Relaxed point defects in RuO4 (P-43n)

Each is one defect in a periodic cell, named by the atoms that it adds and removes. Nearby atoms may have rearranged, and its site needn't be the most stable one. Unless it was free, the lattice is the bulk crystal's, which may come from another functional.

Re in place of one Ru atom (O64ReRu15, charge +1), loosely relaxed in r2SCAN+rVV10:
80
Lattice="8.3081 8.3081 0 8.3081 0 -8.3081 0 8.3081 -8.3081" pbc="T T T"
O 9.222 9.332 -15.671
O 15.62 15.649 -15.659
O 11.45 11.338 -15.647
O 13.622 13.514 -15.538
O 11.438 9.284 -13.498
O 15.597 13.604 -13.466
O 13.395 15.68 -13.512
O 9.224 7.244 -13.441
O 7.321 9.446 -13.386
O 13.42 11.545 -13.384
O 9.273 11.375 -13.313
O 11.473 13.485 -13.348
Ru 8.263 6.251 -12.478
Ru 8.281 10.395 -12.378
Ru 12.453 12.506 -12.392
O 9.259 5.268 -11.545
O 7.293 7.188 -11.469
O 15.579 11.337 -11.535
O 11.443 7.371 -11.356
O 5.198 9.273 -11.353
O 9.243 9.41 -11.41
O 7.28 11.347 -11.403
O 11.49 11.521 -11.425
O 13.422 13.483 -11.418
O 9.263 13.611 -11.447
O 13.422 9.282 -11.332
O 11.403 15.84 -11.24
Ru 12.432 8.317 -10.373
Ru 4.134 8.48 -10.338
O 9.5 3.06 -9.753
O 11.396 5.098 -9.543
O 13.392 7.307 -9.422
O 11.477 9.296 -9.392
O 3.233 9.668 -9.427
O 7.298 5.124 -9.254
O 9.276 7.34 -9.261
O 4.999 7.487 -9.309
O 7.283 9.25 -9.252
O 15.586 9.28 -9.302
O 9.412 11.534 -9.288
O 13.648 11.498 -9.276
O 7.089 13.428 -9.302
O 11.342 13.497 -9.268
O 9.264 15.689 -9.295
O 4.988 11.584 -9.185
Ru 6.308 4.157 -8.295
Ru 8.293 8.297 -8.29
Ru 16.574 8.333 -8.323
Ru 6.147 12.507 -8.269
Ru 10.381 12.502 -8.308
O 10.304 3.935 -7.446
O 7.128 11.476 -7.389
O 7.255 3.18 -7.306
O 5.325 5.14 -7.336
O 7.348 7.309 -7.306
O 9.254 9.294 -7.331
O 11.358 11.528 -7.341
O 9.401 13.459 -7.325
O 11.468 7.34 -7.158
O 3.112 7.417 -7.202
O 13.424 9.278 -7.182
O 5.073 9.346 -7.134
Ru 4.095 8.343 -6.193
Ru 12.434 8.331 -6.205
O 5.064 7.322 -5.269
O 11.467 9.337 -5.254
O 7.265 9.432 -5.199
O 9.226 11.36 -5.163
O 5.143 3.184 -5.131
O 3.132 5.04 -5.122
O 7.357 5.229 -5.133
O 9.29 7.184 -5.141
Ru 4.189 4.165 -4.167
Ru 8.303 6.232 -4.164
Ru 8.243 10.379 -4.208
O 5.15 5.221 -3.297
O 7.296 7.208 -3.231
O 9.215 9.388 -3.249
O 3.318 3.183 -3.029
Re 2.735 3.477 -0.86

Re in place of one Ru atom (O64ReRu15, charge +3), loosely relaxed in r2SCAN+rVV10:
80
Lattice="8.3081 8.3081 0 8.3081 0 -8.3081 0 8.3081 -8.3081" pbc="T T T"
O 9.283 9.343 -15.656
O 15.663 15.663 -15.652
O 11.3 11.17 -15.622
O 13.652 13.582 -15.53
O 11.453 9.233 -13.529
O 13.325 11.535 -13.492
O 15.604 13.621 -13.468
O 13.404 15.702 -13.537
O 9.253 7.237 -13.427
O 7.355 9.455 -13.434
O 11.394 13.484 -13.391
O 9.287 11.406 -13.314
Ru 8.275 6.256 -12.473
Ru 12.397 12.503 -12.452
Ru 8.286 10.407 -12.395
O 15.525 11.358 -11.592
O 9.258 5.254 -11.534
O 7.308 7.208 -11.474
O 11.464 11.52 -11.46
O 13.392 13.475 -11.505
O 11.447 7.386 -11.36
O 5.193 9.244 -11.367
O 9.242 9.43 -11.419
O 7.259 11.342 -11.434
O 9.27 13.607 -11.432
O 13.429 9.3 -11.338
O 11.419 15.8 -11.269
Ru 12.441 8.334 -10.376
Ru 4.135 8.441 -10.358
O 9.443 3.096 -9.664
O 11.343 5.071 -9.458
O 13.399 7.315 -9.429
O 11.491 9.316 -9.394
O 3.203 9.624 -9.439
O 7.205 5.216 -9.339
O 9.29 7.387 -9.283
O 5.004 7.455 -9.333
O 15.625 9.303 -9.277
O 9.414 11.509 -9.273
O 13.674 11.483 -9.257
O 7.092 13.38 -9.304
O 11.365 13.455 -9.292
O 9.294 15.71 -9.304
O 7.268 9.27 -9.246
O 4.959 11.561 -9.089
Ru 8.307 0.038 -8.313
Ru 6.324 4.199 -8.326
Ru 8.297 8.322 -8.298
Ru 10.391 12.487 -8.31
Ru 6.149 12.521 -8.227
O 7.399 3.278 -7.398
O 10.41 3.863 -7.333
O 5.336 5.118 -7.314
O 7.371 7.306 -7.32
O 9.249 9.321 -7.331
O 7.122 11.513 -7.321
O 11.362 11.526 -7.324
O 9.42 13.469 -7.343
O 3.157 7.315 -7.183
O 11.467 7.382 -7.177
O 13.435 9.317 -7.188
O 5.094 9.263 -7.146
Ru 4.13 8.263 -6.187
Ru 12.441 8.365 -6.217
O 5.096 7.272 -5.226
O 7.266 9.405 -5.213
O 11.483 9.366 -5.25
O 9.205 11.366 -5.187
O 5.092 3.184 -5.081
O 3.11 5.041 -5.088
O 7.345 5.261 -5.102
O 9.294 7.208 -5.101
Ru 8.217 10.387 -4.234
Ru 4.154 4.174 -4.124
Ru 8.309 6.25 -4.13
O 5.128 5.235 -3.288
O 7.315 7.223 -3.174
O 9.196 9.442 -3.233
O 3.262 3.182 -2.938
Re 2.748 3.408 -0.958

Re in place of one Ru atom (O64ReRu15, charge +2, atomic moments summing to 0.9 μB), loosely relaxed in r2SCAN+rVV10:
80
Lattice="8.3081 8.3081 0 8.3081 0 -8.3081 0 8.3081 -8.3081" pbc="T T T"
O 9.258 9.342 -15.683
O 11.408 11.289 -15.653
O 15.643 15.657 -15.65
O 13.634 13.54 -15.55
O 11.445 9.263 -13.524
O 15.606 13.603 -13.463
O 13.402 15.683 -13.525
O 9.234 7.239 -13.432
O 7.317 9.452 -13.393
O 13.402 11.537 -13.409
O 11.454 13.467 -13.369
O 9.27 11.378 -13.321
Ru 8.269 6.25 -12.472
Ru 8.276 10.4 -12.382
Ru 12.445 12.501 -12.405
O 9.267 5.263 -11.535
O 7.294 7.188 -11.469
O 15.585 11.34 -11.534
O 5.196 9.243 -11.363
O 9.239 9.419 -11.416
O 7.268 11.352 -11.411
O 11.491 11.516 -11.433
O 13.412 13.486 -11.439
O 9.264 13.614 -11.439
O 11.445 7.358 -11.348
O 13.421 9.277 -11.337
O 11.422 15.8 -11.257
Ru 12.435 8.316 -10.371
Ru 4.142 8.439 -10.35
O 9.455 3.073 -9.666
O 11.321 5.089 -9.463
O 13.394 7.304 -9.418
O 11.483 9.301 -9.395
O 3.222 9.634 -9.434
O 7.263 5.147 -9.264
O 9.272 7.355 -9.265
O 5.014 7.452 -9.329
O 15.602 9.282 -9.295
O 9.416 11.526 -9.282
O 13.647 11.492 -9.262
O 7.119 13.431 -9.298
O 11.348 13.486 -9.266
O 9.274 15.689 -9.299
O 7.272 9.266 -9.248
O 4.995 11.599 -9.198
Ru 6.301 4.164 -8.292
Ru 8.29 8.312 -8.291
Ru 16.594 8.335 -8.321
Ru 6.161 12.526 -8.272
Ru 10.383 12.498 -8.304
O 7.122 11.495 -7.378
O 7.287 3.2 -7.321
O 10.395 3.849 -7.348
O 5.315 5.127 -7.315
O 7.346 7.32 -7.308
O 9.25 9.306 -7.33
O 11.357 11.53 -7.326
O 9.4 13.459 -7.327
O 3.137 7.364 -7.195
O 11.463 7.356 -7.158
O 13.426 9.292 -7.18
O 5.077 9.312 -7.149
Ru 4.114 8.304 -6.194
Ru 12.437 8.343 -6.205
O 5.083 7.299 -5.252
O 11.483 9.349 -5.238
O 7.271 9.427 -5.192
O 9.228 11.366 -5.164
O 5.093 3.189 -5.09
O 3.126 5.064 -5.106
O 7.346 5.238 -5.117
O 9.287 7.193 -5.127
Ru 8.301 6.24 -4.15
Ru 8.248 10.381 -4.209
Ru 4.16 4.188 -4.139
O 5.139 5.24 -3.297
O 7.299 7.212 -3.207
O 9.234 9.41 -3.239
O 3.249 3.199 -2.961
Re 2.759 3.421 -0.984

Re in place of one Ru atom (O128ReRu31, charge -1), relaxed in r2SCAN+rVV10:
160
Lattice="8.3081 -8.3081 -8.3081 8.3081 8.3081 -8.3081 8.3081 -8.3081 8.3081" pbc="T T T"
O 15.649 -3.054 -13.442
O 17.602 -1.118 -13.431
Ru 16.613 -2.076 -12.468
O 13.435 -3.182 -11.487
O 17.581 -3.045 -11.481
O 15.632 -1.106 -11.497
O 11.49 3.179 -11.489
O 11.48 -0.969 -11.351
O 13.443 0.968 -11.349
Ru 12.462 -0.002 -10.384
O 13.43 -0.982 -9.414
O 11.495 0.981 -9.416
O 9.427 -5.126 -9.293
O 13.574 -5.135 -9.275
O 17.724 -5.123 -9.288
O 11.354 -3.176 -9.272
O 15.507 -3.187 -9.288
O 19.66 -3.172 -9.275
O 9.281 -0.972 -9.28
O 9.414 3.19 -9.292
O 11.363 5.134 -9.274
Ru 10.385 -4.163 -8.304
Ru 14.539 -4.155 -8.306
Ru 18.694 -4.155 -8.308
Ru 8.308 -0.001 -8.307
Ru 10.385 4.161 -8.311
O 9.317 -7.298 -7.298
O 17.588 -7.336 -7.334
O 11.363 -5.137 -7.34
O 15.508 -5.122 -7.325
O 19.659 -5.136 -7.338
O 9.414 -3.192 -7.322
O 13.573 -3.172 -7.339
O 17.725 -3.187 -7.326
O 7.335 -0.973 -7.334
O 15.643 -0.974 -7.335
O 9.281 0.971 -7.334
O 11.353 3.174 -7.342
O 9.427 5.124 -7.322
O 11.492 -9.295 -7.188
O 19.806 -9.292 -7.201
O 13.426 -7.324 -7.201
O 21.739 -7.321 -7.19
O 11.494 -0.982 -7.197
O 13.431 0.98 -7.199
Ru 12.454 -8.305 -6.231
Ru 20.777 -8.31 -6.231
Ru 12.462 0 -6.23
O 13.441 -9.273 -5.261
O 21.751 -9.273 -5.253
O 11.48 -7.342 -5.253
O 19.789 -7.343 -5.262
O 13.443 -0.969 -5.264
O 11.479 0.967 -5.263
O 15.648 -11.352 -5.135
O 17.597 -9.417 -5.12
O 7.322 -7.19 -5.123
O 15.635 -7.199 -5.12
O 9.275 -5.254 -5.135
O 17.584 -5.264 -5.135
O 5.126 -5.126 -5.125
O 13.436 -5.127 -5.125
O 11.49 -3.181 -5.126
O 7.339 -3.043 -5.134
O 15.651 -3.045 -5.132
O 9.29 -1.108 -5.121
O 17.601 -1.105 -5.116
O 7.327 1.108 -5.122
O 9.277 3.043 -5.134
O 5.127 3.18 -5.126
Ru 16.615 -10.386 -4.152
Ru 8.311 -6.232 -4.161
Ru 16.617 -6.231 -4.152
Ru 4.154 -4.154 -4.153
Ru 12.461 -4.155 -4.154
Ru 8.309 -2.078 -4.154
Ru 8.308 2.077 -4.154
Ru 4.155 4.154 -4.154
Ru 16.62 -2.076 -4.145
O 13.434 -11.488 -3.181
O 17.585 -11.351 -3.172
O 15.634 -9.417 -3.184
O 9.292 -7.202 -3.191
O 17.597 -7.2 -3.185
O 7.343 -5.263 -3.174
O 15.647 -5.266 -3.171
O 11.489 -5.127 -3.179
O 5.128 -3.182 -3.181
O 13.434 -3.183 -3.182
O 17.584 -3.055 -3.172
O 9.276 -3.045 -3.171
O 7.328 -1.11 -3.186
O 15.631 -1.119 -3.182
O 9.289 1.109 -3.186
O 7.341 3.044 -3.171
O 3.183 3.182 -3.182
O 11.488 3.181 -3.181
O 3.175 -0.966 -3.054
O 13.443 0.967 -3.054
O 11.481 -9.277 -3.041
O 13.444 -7.34 -3.042
O 11.482 -0.966 -3.044
O 5.136 0.967 -3.045
Ru 12.461 -8.307 -2.076
Ru 4.148 -0.002 -2.076
Ru 12.469 0.003 -2.076
O 13.429 -9.289 -1.108
O 11.494 -7.327 -1.107
O 5.118 -0.983 -1.105
O 13.431 -0.985 -1.117
O 3.186 0.987 -1.118
O 11.499 0.984 -1.106
O 15.618 -15.595 -1.013
O 13.561 -13.443 -0.966
O 15.511 -11.5 -0.984
O 9.281 -9.281 -0.971
O 7.335 -7.335 -0.971
O 15.643 -7.337 -0.972
O 5.264 -5.137 -0.967
O 9.417 -5.122 -0.98
O 13.571 -5.132 -0.964
O 7.2 -3.186 -0.98
O 11.351 -3.173 -0.968
O 15.499 -3.183 -0.984
O 1.01 -1 -1.009
O 9.28 -0.973 -0.972
O 7.337 0.973 -0.972
Re 16.618 -16.607 -0.004
Ru 14.54 -12.47 -0.003
Ru 8.308 -8.309 0.001
Ru 6.231 -4.154 0
Ru 10.386 -4.154 0.002
Ru 14.54 -4.146 0.004
Ru 8.308 0 0.001
O 15.497 -13.433 0.987
O 13.572 -11.483 0.966
O 9.281 -7.335 0.973
O 7.199 -5.122 0.982
O 11.352 -5.137 0.969
O 15.51 -5.116 0.986
O 5.266 -3.173 0.969
O 9.416 -3.187 0.982
O 13.563 -3.171 0.968
O 7.336 -0.973 0.974
O 15.604 -0.997 0.998
O 11.494 -9.289 1.11
O 13.43 -7.327 1.11
Ru 12.462 -8.309 2.078
O 13.445 -9.275 3.045
O 11.481 -7.34 3.043
O 11.49 -11.49 3.18
O 7.323 -7.202 3.192
O 9.273 -5.262 3.175
O 5.127 -5.126 3.181
O 3.183 -3.183 3.183
O 11.489 -3.181 3.182
Ru 8.304 -6.232 4.162
Ru 4.155 -4.155 4.156
O 9.293 -7.189 5.125
O 7.34 -5.253 5.136
